Relaxed structures from a DFT study of Ti on Rh's site at the coherent twin boundary on (111) in Rh (Fm-3m)

They can include metastable forms and reference structures, such as a clean host or a free molecule. Learned potentials proposed many of the starting structures, and made any amorphous part.

A guest at one site (Rh191Ti), relaxed in r2SCAN:
192
Lattice="8.0634 -4.6554 0 0 9.3109 0 0 0 35.1183" pbc="T T T"
Rh 4.032 -2.328 -0.002
Rh 6.729 -2.344 -0.002
Ti 0 0 -0.002
Rh 2.669 0 -0.002
Rh 5.376 0 -0.002
Rh 1.334 2.311 -0.002
Rh 4.032 2.328 -0.002
Rh 6.729 2.344 -0.002
Rh 0 4.655 -0.002
Rh 2.688 4.655 -0.002
Rh 5.395 4.655 -0.002
Rh 1.334 7 -0.002
Rh 5.379 -3.105 2.188
Rh 1.338 -0.772 2.186
Rh 4.031 -0.779 2.192
Rh 6.722 -0.775 2.192
Rh 0 1.545 2.186
Rh 2.685 1.55 2.188
Rh 5.374 1.554 2.192
Rh 1.341 3.88 2.192
Rh 4.032 3.877 2.192
Rh 6.726 3.883 2.186
Rh 0 6.211 2.188
Rh 2.69 6.209 2.192
Rh 6.721 -3.881 4.388
Rh 2.7 -1.559 4.412
Rh 5.381 -1.554 4.389
Rh 1.342 0.775 4.388
Rh 4.027 0.772 4.389
Rh 6.718 0.782 4.389
Rh 0 3.117 4.412
Rh 2.682 3.102 4.389
Rh 5.364 3.097 4.412
Rh 1.345 5.437 4.389
Rh 4.036 5.428 4.389
Rh 0 7.761 4.388
Rh 4.033 -2.328 6.579
Rh 6.719 -2.329 6.582
Rh 0 0 6.573
Rh 2.687 0.001 6.582
Rh 5.376 0 6.579
Rh 1.344 2.327 6.582
Rh 4.03 2.327 6.579
Rh 6.72 2.328 6.582
Rh 0 4.657 6.579
Rh 2.688 4.655 6.579
Rh 5.376 4.656 6.582
Rh 1.343 6.983 6.582
Rh 5.375 -3.103 8.776
Rh 1.343 -0.775 8.778
Rh 4.031 -0.776 8.781
Rh 6.72 -0.776 8.781
Rh 0 1.551 8.778
Rh 2.688 1.552 8.776
Rh 5.376 1.552 8.781
Rh 1.344 3.879 8.781
Rh 4.032 3.88 8.781
Rh 6.72 3.88 8.778
Rh 0 6.207 8.776
Rh 2.687 6.207 8.781
Rh 4.031 -2.328 10.979
Rh 6.72 -2.328 10.979
Rh 0 0 10.978
Rh 2.688 0 10.979
Rh 5.376 0 10.978
Rh 1.344 2.328 10.979
Rh 4.032 2.328 10.979
Rh 6.719 2.328 10.979
Rh 0 4.655 10.979
Rh 2.688 4.655 10.978
Rh 5.376 4.655 10.979
Rh 1.344 6.983 10.979
Rh 6.72 -3.88 13.166
Rh 2.688 -1.552 13.167
Rh 5.375 -1.552 13.166
Rh 1.344 0.776 13.166
Rh 4.032 0.776 13.166
Rh 6.72 0.776 13.166
Rh 0 3.104 13.167
Rh 2.688 3.104 13.166
Rh 5.376 3.104 13.167
Rh 1.344 5.431 13.166
Rh 4.031 5.431 13.166
Rh 0 7.759 13.166
Rh 5.376 -3.104 15.362
Rh 1.344 -0.776 15.362
Rh 4.032 -0.776 15.362
Rh 6.72 -0.776 15.362
Rh 0 1.552 15.362
Rh 2.688 1.552 15.362
Rh 5.375 1.552 15.362
Rh 1.344 3.88 15.362
Rh 4.032 3.879 15.362
Rh 6.72 3.88 15.362
Rh 0 6.208 15.362
Rh 2.688 6.207 15.362
Rh 4.032 -2.328 17.557
Rh 6.72 -2.328 17.557
Rh 0 0 17.557
Rh 2.688 0 17.557
Rh 5.376 0 17.557
Rh 1.344 2.328 17.557
Rh 4.032 2.328 17.557
Rh 6.72 2.328 17.557
Rh 0 4.655 17.557
Rh 2.688 4.655 17.557
Rh 5.376 4.655 17.557
Rh 1.344 6.983 17.557
Rh 6.72 -3.88 19.752
Rh 2.688 -1.552 19.752
Rh 5.375 -1.552 19.752
Rh 1.344 0.776 19.752
Rh 4.032 0.776 19.752
Rh 6.72 0.776 19.752
Rh 0 3.103 19.752
Rh 2.688 3.104 19.752
Rh 5.376 3.104 19.752
Rh 1.344 5.431 19.752
Rh 4.032 5.432 19.752
Rh 0 7.759 19.752
Rh 5.376 -3.104 21.947
Rh 1.344 -0.776 21.948
Rh 4.032 -0.776 21.948
Rh 6.72 -0.776 21.948
Rh 0 1.552 21.948
Rh 2.688 1.552 21.947
Rh 5.375 1.552 21.948
Rh 1.344 3.88 21.948
Rh 4.031 3.879 21.948
Rh 6.72 3.88 21.948
Rh 0 6.207 21.947
Rh 2.688 6.207 21.948
Rh 4.032 -2.328 24.135
Rh 6.719 -2.328 24.135
Rh 0 0 24.136
Rh 2.688 0 24.135
Rh 5.376 0 24.136
Rh 1.344 2.328 24.135
Rh 4.031 2.328 24.135
Rh 6.72 2.328 24.135
Rh 0 4.656 24.135
Rh 2.688 4.655 24.136
Rh 5.376 4.656 24.135
Rh 1.344 6.983 24.135
Rh 6.72 -3.88 26.336
Rh 2.688 -1.552 26.338
Rh 5.376 -1.552 26.333
Rh 1.343 0.775 26.336
Rh 4.031 0.776 26.333
Rh 6.72 0.776 26.333
Rh 0 3.104 26.338
Rh 2.687 3.103 26.333
Rh 5.375 3.103 26.338
Rh 1.344 5.432 26.333
Rh 4.032 5.431 26.333
Rh 0 7.76 26.336
Rh 4.03 -2.327 28.535
Rh 6.72 -2.328 28.532
Rh 0 0 28.54
Rh 2.687 -0.001 28.532
Rh 5.376 0 28.535
Rh 1.343 2.327 28.532
Rh 4.033 2.328 28.535
Rh 6.719 2.329 28.532
Rh 0 4.654 28.535
Rh 2.688 4.655 28.535
Rh 5.376 4.655 28.532
Rh 1.344 6.984 28.532
Rh 5.364 -3.097 30.702
Rh 1.342 -0.775 30.725
Rh 4.027 -0.772 30.725
Rh 6.718 -0.782 30.725
Rh 0 1.55 30.725
Rh 2.7 1.559 30.702
Rh 5.381 1.554 30.725
Rh 1.345 3.874 30.725
Rh 4.036 3.883 30.725
Rh 6.721 3.881 30.725
Rh 0 6.193 30.702
Rh 2.682 6.209 30.725
Rh 6.726 -3.883 32.927
Rh 5.374 -1.554 32.921
Rh 2.685 -1.55 32.925
Rh 1.338 0.772 32.927
Rh 4.031 0.779 32.921
Rh 6.722 0.775 32.921
Rh 0 3.1 32.925
Rh 2.69 3.102 32.921
Rh 5.379 3.105 32.925
Rh 1.341 5.43 32.921
Rh 4.032 5.434 32.921
Rh 0 7.766 32.927
